Relaxed point defects in AlZnPO4F2 (Pna21)

Each is one defect in a periodic cell, named by the atoms that it adds and removes. Nearby atoms may have rearranged, and its site needn't be the most stable one. Unless it was free, the lattice is the bulk crystal's, which may come from another functional.

One interstitial Ru atom (Al12F24O48P12RuZn12, charge +2), relaxed in r2SCAN:
109
Lattice="0 -4.6668 8.6197 -8.9459 -4.6668 0 0 -9.3336 -8.6197" pbc="T T T"
Al -3.284 -11.02 -8.004
O -0.022 -8.371 -7.664
O -6.649 -13.691 -6.595
O -4.24 -10.22 -6.609
P -0.501 -7.469 -6.496
O -4.649 -12.893 -5.159
O -4.602 -8.211 -5.137
O -0.148 -8.122 -5.138
Zn -7.85 -14.459 -4.991
Zn -7.786 -9.817 -5.033
F -6.5 -11.3 -4.874
Zn -3.403 -10.961 -4.947
F -2.035 -9.64 -4.901
F -2.298 -12.18 -3.869
F -6.723 -13.549 -3.706
F -6.728 -8.89 -3.698
F -2.262 -7.406 -3.681
Al -1.227 -8.782 -3.604
Al -5.688 -7.503 -3.617
Al -5.747 -12.134 -3.537
O -4.494 -10.72 -3.304
O -0.022 -10.253 -3.332
O -4.468 -6.06 -3.331
O -0.005 -5.612 -3.335
O -6.928 -16.067 -2.331
O -4.709 -13.127 -2.291
O -0.251 -12.509 -2.304
O -6.936 -11.404 -2.262
O -2.461 -9.594 -2.302
O -4.714 -8.452 -2.26
O -0.231 -7.873 -2.27
O -6.916 -6.725 -2.299
O -2.442 -4.909 -2.268
O -0.208 -3.196 -2.282
P -8.441 -15.824 -2.194
P -3.959 -14.478 -2.239
P -8.456 -11.175 -2.172
P -3.962 -5.158 -2.18
P -3.976 -9.807 -2.148
O -4.305 -15.158 -0.88
O -8.768 -15.194 -0.824
O -8.816 -10.503 -0.824
O -4.336 -10.485 -0.81
Zn -5.691 -7.461 -0.756
O -8.803 -5.824 -0.84
O -4.297 -5.837 -0.82
Zn -1.101 -4.165 -0.783
Zn -1.14 -13.452 -0.749
Zn -5.618 -12.143 -0.702
Zn -1.125 -8.922 -0.736
F -6.843 -13.658 -0.577
F -2.404 -11.991 -0.598
F -6.888 -8.981 -0.57
F -2.359 -7.403 -0.646
F -6.867 -4.267 -0.575
F -2.42 -2.745 -0.469
F -6.62 -15.892 0.613
F -2.213 -14.366 0.574
F -6.715 -11.262 0.624
F -2.24 -9.747 0.614
Al -3.276 -6.668 0.6
F -6.667 -6.494 0.599
F -2.16 -5.216 0.598
Al -7.767 -5.142 0.639
Al -7.691 -14.51 0.695
Al -3.24 -11.161 0.696
Al -7.729 -9.865 0.682
O -4.502 -8.005 0.939
O -8.943 -13.067 0.961
O -4.458 -12.625 0.966
O -8.94 -8.381 0.966
O -4.478 -3.365 0.967
O -8.679 -15.457 2.024
O -6.491 -13.75 2.021
O -2.017 -11.884 2.018
O -8.754 -10.799 2.023
O -4.26 -10.241 2.029
O -6.526 -9.11 2.006
O -2.055 -7.286 1.996
O -8.629 -6.095 2.027
O -4.407 -5.644 2.034
O -1.902 -2.435 2.036
P -4.983 -13.5 2.124
P -5.011 -8.896 2.105
P -0.511 -7.514 2.114
P -5.169 -4.212 2.13
P -0.384 -2.778 2.13
Ru -2.949 -4.188 2.194
O -4.667 -8.219 3.459
O -0.17 -8.163 3.473
O -0.11 -3.481 3.471
Zn -3.319 -11.187 3.58
Zn -7.78 -9.858 3.572
Zn -3.306 -6.766 3.597
F -6.519 -11.323 3.718
F -6.55 -6.604 3.711
F -1.932 -5.168 3.71
F -2.127 -9.648 3.751
F -6.755 -8.887 4.906
Al -1.21 -8.848 5.005
Al -5.726 -7.503 4.965
F -2.214 -7.426 4.998
Al -1.176 -4.151 5.017
O -4.458 -6.061 5.233
O -8.935 -10.264 5.277
O -4.711 -8.467 6.329
O -2.443 -4.898 6.281
P -8.431 -11.162 6.432
Zn -5.659 -7.427 7.794

One interstitial Ru atom (Al12F24O48P12RuZn12, charge +4), loosely relaxed in r2SCAN:
109
Lattice="0 -4.6668 8.6197 -8.9459 -4.6668 0 0 -9.3336 -8.6197" pbc="T T T"
Al -3.318 -10.989 -8.068
O -0.037 -8.362 -7.671
O -4.268 -10.179 -6.692
O -6.696 -13.699 -6.626
P -0.499 -7.457 -6.495
O -4.713 -13.078 -5.087
O -4.563 -8.289 -5.146
O -0.151 -8.125 -5.143
Zn -7.909 -14.483 -4.993
Zn -7.745 -9.827 -5.026
F -6.331 -11.248 -4.887
Zn -3.68 -10.367 -4.863
F -1.919 -9.78 -4.884
F -2.457 -12.387 -4.343
F -6.78 -13.493 -3.753
F -6.695 -8.884 -3.691
F -2.291 -7.456 -3.737
Al -1.198 -8.773 -3.602
Al -5.674 -7.485 -3.557
Al -5.777 -12.121 -3.474
O -8.944 -10.282 -3.348
O -0.021 -10.225 -3.322
O -4.44 -6.057 -3.289
O -4.47 -10.737 -3.198
O -6.964 -16.083 -2.363
O -0.348 -12.47 -2.363
P -3.978 -14.474 -2.279
O -4.748 -13.135 -2.302
O -2.447 -9.575 -2.268
O -0.242 -7.855 -2.267
O -6.891 -6.701 -2.276
P -8.47 -15.817 -2.202
O -6.945 -11.387 -2.246
P -8.466 -11.161 -2.162
O -4.69 -8.43 -2.223
O -2.422 -4.91 -2.216
O -0.146 -3.224 -2.226
P -3.957 -9.776 -2.062
P -3.951 -5.138 -2.141
O -4.315 -15.142 -0.908
O -8.812 -5.8 -0.85
O -8.775 -15.221 -0.818
O -8.826 -10.484 -0.818
O -4.281 -5.795 -0.763
Zn -1.159 -13.425 -0.748
Zn -5.62 -12.145 -0.699
O -4.332 -10.445 -0.738
Zn -1.106 -8.879 -0.722
Zn -5.689 -7.439 -0.716
Zn -1.149 -4.181 -0.739
F -6.839 -13.681 -0.596
F -2.421 -11.981 -0.59
F -6.829 -9.007 -0.586
F -2.271 -7.28 -0.603
F -6.847 -4.257 -0.563
F -2.486 -2.768 -0.495
F -6.576 -15.894 0.621
F -2.168 -14.412 0.589
F -6.718 -11.29 0.626
F -2.225 -9.708 0.615
Al -3.249 -6.628 0.631
F -6.688 -6.478 0.63
Al -7.811 -5.139 0.601
Al -7.689 -14.523 0.682
Al -3.221 -11.123 0.708
Al -7.698 -9.88 0.652
O -8.879 -8.404 0.921
F -2.248 -5.046 0.869
O -8.922 -13.073 0.963
O -4.466 -12.567 0.954
O -4.491 -7.952 0.972
O -4.404 -3.297 1.18
O -1.902 -2.591 1.93
O -8.644 -15.463 2.037
O -6.513 -13.713 2.001
O -2.012 -11.848 2.033
O -8.732 -10.801 2.027
O -4.237 -10.213 2.045
O -6.521 -9.115 1.991
O -2.025 -7.287 1.995
O -8.694 -6.114 2.008
P -5.015 -13.455 2.068
P -5.017 -8.887 2.097
P -0.471 -7.522 2.118
O -4.299 -5.547 2.054
P -5.246 -4.227 2.138
P -0.33 -2.841 2.093
Ru -2.984 -4.062 2.537
O -0.128 -3.541 3.441
O -4.705 -8.217 3.467
O -0.155 -8.165 3.485
Zn -3.316 -11.122 3.601
Zn -7.728 -9.922 3.573
Zn -3.15 -7.112 3.632
F -6.42 -11.333 3.714
F -6.556 -6.566 3.668
F -1.958 -5.293 3.727
F -2.204 -9.508 3.822
F -6.772 -8.866 4.883
Al -5.742 -7.478 4.931
Al -1.158 -4.214 5.017
Al -1.157 -8.837 5.071
F -2.13 -7.377 5.167
O -4.448 -6.075 5.208
O -8.922 -10.292 5.274
O -2.467 -4.826 6.243
O -4.708 -8.454 6.338
P -8.412 -11.172 6.447
Zn -5.71 -7.381 7.726

One interstitial Ru atom (Al12F24O48P12RuZn12), loosely relaxed in r2SCAN:
109
Lattice="0 -4.6668 8.6197 -8.9459 -4.6668 0 0 -9.3336 -8.6197" pbc="T T T"
Al -3.248 -11.14 -7.998
O -0.049 -8.494 -7.483
O -6.53 -13.756 -6.571
O -4.188 -10.166 -6.634
P -0.584 -7.615 -6.283
O -4.63 -12.823 -5.174
Zn -3.329 -11.23 -5.083
Zn -7.805 -9.808 -5.098
O -4.578 -8.182 -5.115
O -0.189 -8.328 -4.992
Zn -7.855 -14.629 -4.917
F -6.52 -11.284 -4.908
F -2.11 -9.772 -4.803
F -2.294 -12.192 -3.758
F -6.698 -8.931 -3.751
F -6.726 -13.583 -3.726
Al -5.7 -12.192 -3.66
F -2.304 -7.534 -3.675
Al -5.697 -7.526 -3.629
Al -1.225 -8.922 -3.52
O -8.93 -10.22 -3.369
O -4.459 -10.723 -3.307
O -0.044 -10.418 -3.275
O -4.493 -6.075 -3.309
O -6.891 -16.177 -2.355
O -4.634 -13.112 -2.381
O -0.292 -7.778 -2.351
P -3.982 -14.5 -2.253
O -6.932 -11.413 -2.329
O -4.697 -8.472 -2.263
O -6.921 -6.819 -2.305
O -2.46 -4.958 -2.285
P -8.463 -16.116 -2.187
P -8.46 -11.152 -2.229
P -3.933 -9.811 -2.181
O -2.422 -9.595 -2.227
P -3.981 -5.162 -2.164
O -0.249 -3.257 -2.244
Zn -1.105 -13.633 -0.957
O -4.31 -15.189 -0.904
O -8.496 -14.255 -0.859
O -8.78 -10.496 -0.855
O -8.758 -5.865 -0.874
Zn -5.57 -11.829 -0.848
O -4.218 -10.471 -0.793
O -4.344 -5.82 -0.809
Zn -5.629 -7.47 -0.737
Zn -1.185 -4.236 -0.743
Zn -1.208 -8.757 -0.636
F -2.418 -2.728 -0.604
F -6.203 -13.571 -0.546
F -6.762 -9.07 -0.548
F -2.434 -7.321 -0.547
F -6.852 -4.298 -0.485
F -2.085 -11.83 -0.444
Ru -8.907 -16.045 -0.069
F -2.226 -14.4 0.443
F -6.938 -15.694 0.511
Al -7.465 -13.89 0.538
F -6.796 -11.325 0.614
F -6.695 -6.595 0.615
F -2.231 -5.098 0.637
Al -7.741 -9.838 0.692
Al -3.287 -6.469 0.721
Al -7.716 -5.201 0.745
Al -3.19 -11.137 0.806
F -2.219 -9.7 0.781
O -8.938 -8.382 0.888
O -4.562 -3.221 0.947
O -4.379 -12.545 0.992
O -4.473 -7.949 0.99
O -8.899 -12.939 1.13
O -2.029 -2.565 1.934
O -6.419 -13.663 2.021
O -6.499 -9.111 2.009
O -8.703 -6.173 2.032
O -4.278 -5.512 2.001
P -4.884 -13.456 2.125
O -8.748 -10.703 2.097
O -4.252 -10.216 2.07
P -4.986 -8.857 2.134
O -2.043 -7.22 2.063
P -5.023 -4.157 2.104
P -0.52 -2.849 2.06
O -8.831 -15.599 2.238
O -2.096 -12.034 2.158
P -0.527 -7.397 2.242
O -0.202 -3.561 3.382
O -4.634 -8.2 3.487
Zn -7.76 -9.803 3.605
O -0.174 -8.09 3.571
Zn -3.384 -6.573 3.577
F -2.142 -5.084 3.616
F -6.527 -11.334 3.712
Zn -3.324 -11.176 3.671
F -2.088 -9.682 3.744
F -6.573 -6.741 3.691
F -6.662 -8.996 4.932
Al -1.269 -4.265 4.85
Al -1.236 -8.825 5.015
Al -5.705 -7.547 4.996
F -2.306 -7.46 4.953
O -4.514 -6.069 5.224
O -0.021 -5.774 5.19
O -0.148 -3.497 6.006
O -2.454 -4.982 6.24
O -4.696 -8.467 6.35
P -8.442 -11.241 6.4
Zn -5.685 -7.408 7.861

One interstitial Ru atom (Al12F24O48P12RuZn12, charge -2), loosely relaxed in r2SCAN:
109
Lattice="0 -4.6668 8.6197 -8.9459 -4.6668 0 0 -9.3336 -8.6197" pbc="T T T"
Al -3.088 -11.018 -8.016
F -1.974 -9.703 -7.881
O -8.878 -13.013 -7.654
O -4.168 -9.901 -6.741
P -0.493 -7.48 -6.507
Ru -5.201 -11.807 -6.373
O -0.205 -8.164 -5.152
Zn -3.258 -11.447 -5.068
Zn -7.851 -14.503 -4.954
Zn -7.839 -9.778 -5.011
F -6.495 -11.205 -4.794
F -2.097 -9.782 -4.847
Al -5.407 -12.476 -3.936
F -6.727 -8.86 -3.734
Al -5.703 -7.469 -3.663
F -2.293 -7.46 -3.735
F -6.943 -13.304 -3.641
F -2.115 -12.045 -3.645
Al -1.266 -8.849 -3.62
O -4.464 -6.061 -3.402
O -0.062 -5.577 -3.355
O -8.935 -14.934 -3.274
O -4.477 -10.729 -3.26
O -4.668 -13.126 -2.374
O -0.168 -12.541 -2.255
O -2.443 -9.552 -2.27
O -4.693 -8.423 -2.324
O -0.297 -7.829 -2.286
O -6.923 -6.739 -2.344
O -2.475 -4.877 -2.336
O -0.234 -3.176 -2.346
O -6.893 -16.077 -2.175
O -7.014 -11.282 -2.206
P -8.501 -11.127 -2.17
P -3.971 -9.8 -2.192
P -3.977 -5.196 -2.216
P -8.411 -15.837 -2.127
P -3.884 -14.441 -2.09
Zn -5.686 -12.023 -0.914
O -4.304 -5.902 -0.896
O -8.785 -5.79 -0.913
O -8.795 -15.161 -0.788
O -8.928 -10.452 -0.833
O -4.316 -10.389 -0.795
Zn -5.592 -7.54 -0.768
Zn -1.212 -4.114 -0.759
Zn -1.133 -13.467 -0.741
Zn -1.143 -8.839 -0.749
F -2.141 -2.415 -0.726
O -4.123 -14.743 -0.643
F -6.843 -13.615 -0.59
F -2.416 -11.992 -0.589
F -6.856 -9.047 -0.634
F -2.404 -7.373 -0.586
F -6.815 -4.356 -0.448
F -6.869 -6.765 0.412
F -2.203 -5.102 0.545
F -6.698 -15.855 0.586
F -6.776 -11.254 0.56
Al -7.766 -9.848 0.625
F -2.188 -9.739 0.617
O -4.194 -3.018 0.582
Al -7.712 -14.431 0.688
Al -3.272 -11.083 0.654
Al -3.248 -6.479 0.658
Al -7.773 -5.297 0.679
O -4.57 -12.369 0.924
O -8.92 -8.425 0.929
O -4.483 -7.955 0.937
O -0.001 -8.367 0.956
O -4.283 -5.604 1.82
O -1.994 -2.652 1.924
O -6.509 -13.676 1.998
P -4.999 -13.326 2.05
O -2.007 -11.88 1.974
O -8.722 -10.777 2.018
O -6.494 -9.086 1.987
O -2.028 -7.229 1.985
O -8.786 -6.173 1.997
O -8.68 -15.448 2.056
O -4.202 -10.127 2.065
P -4.987 -8.799 2.123
P -0.524 -7.459 2.107
O -6.704 -5.039 2.102
P -0.507 -2.872 2.078
P -5.258 -4.541 2.453
O -4.666 -12.707 3.43
O -0.154 -3.533 3.438
Zn -3.301 -11.182 3.538
Zn -7.748 -9.728 3.53
O -4.692 -8.092 3.471
O -0.162 -8.141 3.451
Zn -3.482 -6.365 3.617
F -6.608 -11.286 3.712
F -2.07 -9.686 3.704
F -2.112 -4.972 3.72
F -6.791 -6.809 3.946
O -4.979 -4.929 3.933
F -2.271 -7.403 4.784
F -6.715 -8.959 4.991
Al -1.252 -8.787 4.962
Al -1.188 -4.173 4.982
Al -5.707 -7.526 5.098
O -8.939 -10.265 5.215
O -4.377 -6.285 5.693
O -4.767 -8.559 6.344
O -2.374 -4.851 6.29
P -8.433 -11.155 6.377
Zn -5.541 -7.551 7.92

One interstitial Ru atom (Al12F24O48P12RuZn12, charge -1, atomic moments summing to 0.9 μB), loosely relaxed in r2SCAN:
109
Lattice="0 -4.6668 8.6197 -8.9459 -4.6668 0 0 -9.3336 -8.6197" pbc="T T T"
Al -3.259 -11.146 -8.006
O -0.015 -8.496 -7.479
O -6.515 -13.773 -6.587
O -4.207 -10.162 -6.606
P -0.572 -7.606 -6.313
O -4.632 -12.832 -5.18
Zn -3.337 -11.233 -5.081
Zn -7.807 -9.803 -5.069
O -0.196 -8.311 -5.007
O -4.571 -8.198 -5.044
Zn -7.867 -14.639 -4.925
F -6.519 -11.277 -4.893
F -2.114 -9.773 -4.815
F -2.292 -12.196 -3.77
F -6.734 -13.585 -3.749
Al -5.701 -12.205 -3.662
F -6.721 -8.903 -3.71
F -2.304 -7.529 -3.686
Al -5.703 -7.502 -3.617
Al -1.233 -8.925 -3.535
O -8.933 -10.22 -3.356
O -4.476 -10.716 -3.296
O -0.048 -10.398 -3.283
O -4.488 -6.05 -3.318
O -6.889 -16.159 -2.384
O -4.655 -13.125 -2.394
O -0.31 -7.784 -2.358
P -3.971 -14.499 -2.258
O -6.945 -11.434 -2.327
O -4.701 -8.428 -2.281
O -6.929 -6.781 -2.3
O -2.453 -4.948 -2.29
P -8.484 -16.119 -2.179
P -8.469 -11.166 -2.223
P -3.964 -9.783 -2.176
O -2.448 -9.593 -2.232
P -3.977 -5.147 -2.165
O -0.25 -3.236 -2.238
O -4.297 -15.188 -0.913
O -8.376 -14.228 -0.859
Zn -1.151 -13.443 -0.92
Zn -5.566 -11.822 -0.86
O -8.785 -10.509 -0.851
O -8.779 -5.81 -0.89
O -4.32 -10.369 -0.781
O -4.31 -5.837 -0.817
Zn -1.149 -8.843 -0.664
Zn -5.627 -7.459 -0.738
Zn -1.177 -4.232 -0.75
F -2.617 -12.09 -0.601
F -6.806 -9.03 -0.568
F -2.429 -2.752 -0.605
F -2.388 -7.384 -0.524
F -6.797 -4.329 -0.494
F -6.128 -13.55 -0.446
Ru -8.879 -16.028 -0.068
F -2.189 -14.452 0.461
Al -7.412 -13.965 0.595
F -6.776 -11.286 0.608
F -6.721 -6.607 0.605
F -2.2 -5.128 0.628
F -6.672 -15.641 0.709
Al -7.741 -9.83 0.686
F -2.189 -9.82 0.701
Al -3.258 -6.495 0.708
Al -7.728 -5.196 0.715
Al -3.221 -11.205 0.78
O -8.942 -8.381 0.879
O -4.534 -3.236 0.942
O -4.467 -7.943 0.983
O -8.875 -12.969 1.146
O -4.442 -12.524 1.092
O -2.037 -2.582 1.937
O -6.486 -9.105 2
O -8.713 -6.173 2.023
O -4.257 -5.52 1.991
O -6.448 -13.625 2.123
O -2.088 -12.044 2.125
O -8.743 -10.713 2.089
O -4.223 -10.199 2.069
P -4.974 -8.853 2.129
O -2.03 -7.245 2.062
P -5.01 -4.165 2.089
P -0.527 -2.849 2.052
O -8.809 -15.588 2.226
P -4.91 -13.458 2.195
P -0.51 -7.416 2.237
O -0.198 -3.567 3.364
O -4.624 -8.193 3.481
Zn -7.767 -9.793 3.6
O -0.168 -8.086 3.583
Zn -3.382 -6.565 3.568
F -2.132 -5.087 3.608
F -6.518 -11.318 3.71
Zn -3.322 -11.178 3.655
F -2.067 -9.693 3.746
F -6.562 -6.737 3.676
F -6.641 -8.998 4.911
F -2.308 -7.461 4.943
Al -1.267 -4.273 4.857
Al -1.231 -8.817 5.018
Al -5.705 -7.537 5
O -4.503 -6.071 5.217
O -0.028 -5.778 5.17
O -0.101 -3.498 5.937
O -2.447 -4.978 6.23
P -8.454 -11.208 6.406
O -4.698 -8.459 6.365
Zn -5.781 -7.333 7.874

One interstitial Ru atom (Al12F24O48P12RuZn12, charge +1, atomic moments summing to 1 μB), loosely relaxed in r2SCAN:
109
Lattice="0 -4.6668 8.6197 -8.9459 -4.6668 0 0 -9.3336 -8.6197" pbc="T T T"
Al -3.279 -11.028 -7.986
O -8.94 -13.051 -7.657
O -6.534 -13.723 -6.636
O -4.247 -10.208 -6.598
P -0.507 -7.486 -6.501
O -4.626 -8.191 -5.14
O -0.173 -8.159 -5.147
Zn -7.759 -14.396 -5.013
O -4.862 -12.869 -5.02
Zn -3.428 -11.135 -4.983
Zn -7.825 -9.774 -5.039
F -2.123 -9.688 -4.882
F -6.654 -11.296 -4.826
F -2.256 -12.162 -3.805
F -6.743 -8.883 -3.697
F -2.272 -7.438 -3.696
F -6.841 -13.54 -3.559
Al -1.251 -8.835 -3.628
Al -5.692 -7.507 -3.63
Al -5.804 -12.146 -3.547
O -0.028 -10.279 -3.352
O -4.48 -6.06 -3.35
O -4.519 -10.734 -3.32
O -0.027 -5.608 -3.323
O -6.922 -16.063 -2.319
O -4.721 -13.122 -2.275
O -0.229 -12.522 -2.288
O -2.465 -9.624 -2.312
O -4.711 -8.467 -2.287
O -0.256 -7.872 -2.273
O -6.913 -6.742 -2.299
O -2.461 -4.908 -2.295
O -0.223 -3.191 -2.285
P -8.436 -15.823 -2.201
P -3.963 -14.466 -2.218
O -6.951 -11.391 -2.244
P -8.475 -11.177 -2.166
P -3.981 -9.83 -2.175
P -3.977 -5.159 -2.194
O -4.313 -15.15 -0.865
O -8.777 -15.18 -0.838
O -8.823 -10.506 -0.817
O -4.333 -10.491 -0.821
Zn -5.654 -7.502 -0.775
O -8.784 -5.837 -0.827
O -4.328 -5.84 -0.846
Zn -1.093 -4.136 -0.765
Zn -1.112 -13.471 -0.734
Zn -5.625 -12.138 -0.71
Zn -1.143 -8.92 -0.744
F -2.474 -7.503 -0.659
F -6.856 -13.647 -0.567
F -2.39 -11.999 -0.601
F -6.869 -9.007 -0.578
F -6.87 -4.258 -0.621
F -2.398 -2.703 -0.497
F -2.159 -5.301 0.409
F -6.661 -15.893 0.609
F -2.252 -14.33 0.561
F -6.714 -11.264 0.633
F -2.221 -9.776 0.626
Al -3.288 -6.648 0.602
F -6.628 -6.512 0.551
Al -7.68 -5.13 0.649
Al -7.711 -14.507 0.693
Al -3.242 -11.174 0.686
Al -7.728 -9.867 0.679
O -4.47 -12.621 0.967
O -8.895 -8.372 0.967
O -0.005 -8.397 0.963
O -4.506 -8.003 0.953
O -4.474 -3.272 0.961
O -8.708 -15.463 2.021
O -6.501 -13.753 2.021
O -2.024 -11.915 2.009
O -8.753 -10.795 2.021
O -4.256 -10.241 2.026
O -6.521 -9.115 2.013
O -2.052 -7.278 1.988
O -8.513 -6.09 2.035
O -4.294 -5.634 2.039
O -1.798 -2.336 1.993
P -4.99 -13.502 2.126
P -5.005 -8.893 2.117
P -0.521 -7.503 2.111
P -0.318 -2.746 2.126
P -5.045 -4.159 2.19
Ru -2.819 -4.1 2.173
O -4.655 -8.222 3.47
O -0.18 -8.156 3.472
O -0.079 -3.466 3.469
Zn -3.319 -11.199 3.573
Zn -7.786 -9.844 3.573
Zn -3.33 -6.694 3.584
F -6.547 -11.323 3.72
F -2.109 -9.673 3.733
F -6.508 -6.579 3.732
F -1.909 -5.153 3.745
F -6.749 -8.877 4.903
Al -1.237 -8.851 5.007
Al -5.713 -7.497 4.987
F -2.236 -7.431 4.961
Al -1.162 -4.153 5.036
O -8.924 -10.261 5.292
O -4.457 -6.051 5.252
O -4.715 -8.461 6.326
O -2.445 -4.895 6.299
P -8.424 -11.167 6.44
Zn -5.63 -7.433 7.837

One interstitial Ru atom (Al12F24O48P12RuZn12, charge +3, atomic moments summing to 1 μB), loosely relaxed in r2SCAN:
109
Lattice="0 -4.6668 8.6197 -8.9459 -4.6668 0 0 -9.3336 -8.6197" pbc="T T T"
Al -3.326 -10.972 -8.054
O -0.03 -8.366 -7.667
O -6.683 -13.682 -6.598
O -4.24 -10.218 -6.62
P -0.497 -7.462 -6.494
O -4.617 -12.923 -5.186
O -4.585 -8.232 -5.127
O -0.143 -8.116 -5.137
Zn -7.872 -14.464 -4.979
Zn -7.766 -9.826 -5.026
F -6.44 -11.297 -4.88
Zn -3.463 -10.843 -4.905
F -1.992 -9.667 -4.917
F -2.335 -12.226 -3.992
F -6.706 -13.537 -3.74
F -6.718 -8.894 -3.688
F -2.268 -7.412 -3.691
Al -1.225 -8.776 -3.606
Al -5.679 -7.505 -3.601
Al -5.775 -12.109 -3.486
O -4.506 -10.713 -3.269
O -0.026 -10.245 -3.329
O -4.461 -6.06 -3.319
O -0.005 -5.616 -3.338
O -6.938 -16.07 -2.353
P -3.967 -14.471 -2.271
O -4.718 -13.121 -2.303
O -0.277 -12.498 -2.32
O -2.463 -9.595 -2.302
O -0.232 -7.874 -2.273
O -6.915 -6.712 -2.298
O -0.191 -3.204 -2.27
P -8.448 -15.823 -2.199
O -6.948 -11.399 -2.244
P -8.47 -11.172 -2.165
O -4.709 -8.439 -2.237
P -3.96 -5.155 -2.17
O -2.438 -4.905 -2.25
P -3.977 -9.793 -2.118
O -4.319 -15.147 -0.908
O -8.76 -15.207 -0.822
Zn -1.147 -13.435 -0.751
O -8.832 -10.5 -0.819
O -4.338 -10.477 -0.787
O -8.814 -5.815 -0.849
O -4.288 -5.833 -0.803
Zn -1.114 -4.163 -0.785
Zn -5.609 -12.152 -0.685
Zn -1.103 -8.928 -0.741
Zn -5.715 -7.447 -0.747
F -2.314 -7.379 -0.659
F -6.832 -13.67 -0.581
F -2.414 -11.99 -0.596
F -6.876 -8.995 -0.575
F -6.862 -4.267 -0.563
F -2.45 -2.755 -0.448
F -6.586 -15.896 0.617
F -2.187 -14.387 0.585
F -6.72 -11.281 0.627
F -2.24 -9.729 0.605
Al -3.259 -6.697 0.581
F -6.68 -6.482 0.622
Al -7.801 -5.145 0.62
Al -7.678 -14.517 0.697
Al -3.233 -11.148 0.701
Al -7.723 -9.881 0.671
F -2.18 -5.185 0.679
O -4.507 -7.991 0.945
O -8.934 -13.076 0.96
O -4.45 -12.621 0.973
O -8.922 -8.392 0.951
O -4.451 -3.364 1.007
O -8.657 -15.46 2.028
O -6.488 -13.748 2.023
O -2.01 -11.865 2.023
O -8.757 -10.806 2.021
O -4.256 -10.237 2.029
O -6.529 -9.119 1.998
O -2.052 -7.296 1.99
O -8.665 -6.097 2.024
O -4.369 -5.594 2.038
O -1.904 -2.522 2.02
P -4.984 -13.491 2.126
P -5.019 -8.901 2.097
P -0.5 -7.526 2.112
P -5.22 -4.203 2.119
P -0.348 -2.807 2.122
Ru -2.963 -4.157 2.253
O -4.685 -8.222 3.456
O -0.169 -8.171 3.473
O -0.101 -3.507 3.463
Zn -3.319 -11.177 3.585
Zn -7.765 -9.899 3.573
Zn -3.257 -6.89 3.608
F -6.491 -11.339 3.714
F -6.555 -6.591 3.683
F -1.957 -5.188 3.683
F -2.161 -9.607 3.772
F -6.766 -8.884 4.893
Al -5.738 -7.5 4.941
Al -1.195 -8.85 5.018
Al -1.178 -4.156 5.017
F -2.178 -7.406 5.051
O -4.454 -6.062 5.206
O -8.945 -10.272 5.268
O -4.713 -8.465 6.33
O -2.451 -4.881 6.262
P -8.433 -11.162 6.428
Zn -5.686 -7.415 7.753
